Trigonal CdBi2S4 from first principles

CdBi2S4 was modelled from CaBi2S4 (R-3m; itself a constructed crystal) by replacing Ca by Cd.

VASP relaxed the cell in r2SCAN+D3(BJ), with PBE PAW potentials (S, Cd, Bi_d), a 450 eV cutoff, Gaussian smearing of 0.02 eV. A copy was also relaxed with the hybrid HSE06+D3(BJ) (VASP) and rev-vdW-DF2 (VASP).

Computing times, on virtual CPUs of a shared Intel Xeon server
Method | k-points | One run
r2SCAN+D3(BJ) (VASP) | 7×7×7 | 4.6 min on 1 CPU
rev-vdW-DF2 (VASP) | 7×7×7 | 3.4 min on 2 CPUs
r2SCAN+D4 (VASP) | 7×7×7 | 8.7 min on 1 CPU
MS1 (VASP) | 7×7×7 | 4.9 min on 1 CPU
N12-SX (VASP) | 4×4×4 | 5.7 min on 12 CPUs
HSE06+D3(BJ) (VASP) | 4×4×4 | 4.6 min on 16 CPUs
One run is the wall time to compute the 7-atom cell from scratch, at fixed geometry with those k-points, plus any analysis of its bands, orbitals and charges, which differs between methods. Semilocal runs correct the energies, forces and stresses of HSE06+D3(BJ) (VASP) for a coarse k-mesh, and a single run's time leaves them out.

Spin-orbit coupling is left out of the properties listed below, though the crystal holds Bi. The formation energy's elemental references include the S8 molecule. HSE06+D3(BJ) (VASP): In tests on layered crystals, this functional made a layer's own lattice about 1% too small, and put the layers about 3% too close. The HSE06+D3(BJ) k-mesh is coarse, which can put its gap about 0.05 eV off.

The crystal is trigonal (R-3m). Its primitive cell in POSCAR format:
CdBi2S4
1.0
-3.9817 0 0
1.9909 -3.4483 0
1.9909 1.1494 12.3848
S Cd Bi
4 1 2
Direct
0.2584 0.1292 0.3875
0.7416 0.8708 0.6125
0.5873 0.2937 0.881
0.4127 0.7063 0.119
0 0 0
0.8478 0.4239 0.2717
0.1522 0.5761 0.7283

Property | Method and value
Band gap (eV) | r2SCAN+D3(BJ) gives 1.23, HSE06+D3(BJ) gives 1.41, rev-vdW-DF2 gives 0.75
Formation energy (eV/atom) | r2SCAN+D3(BJ) gives −0.565, HSE06+D3(BJ) gives −0.554, rev-vdW-DF2 gives −0.526
Volume per atom (Å³) | r2SCAN+D3(BJ) gives 24.29, HSE06+D3(BJ) gives 23.16, rev-vdW-DF2 gives 24.40
Bulk modulus (GPa) | r2SCAN+D3(BJ) gives 41, rev-vdW-DF2 gives 40
Harmonic-mean electron mass (m_e) | r2SCAN+D3(BJ) gives 0.242

In r2SCAN+D3(BJ) the gap is direct; the valence edge is mainly S p; the conduction edge is mainly Bi p and S s. Local-orbital LDA in the program SIESTA disagrees on the bulk modulus, giving 63 GPa.

At 0 K, rev-vdW-DF2 finds no imaginary vibration at the zone centre.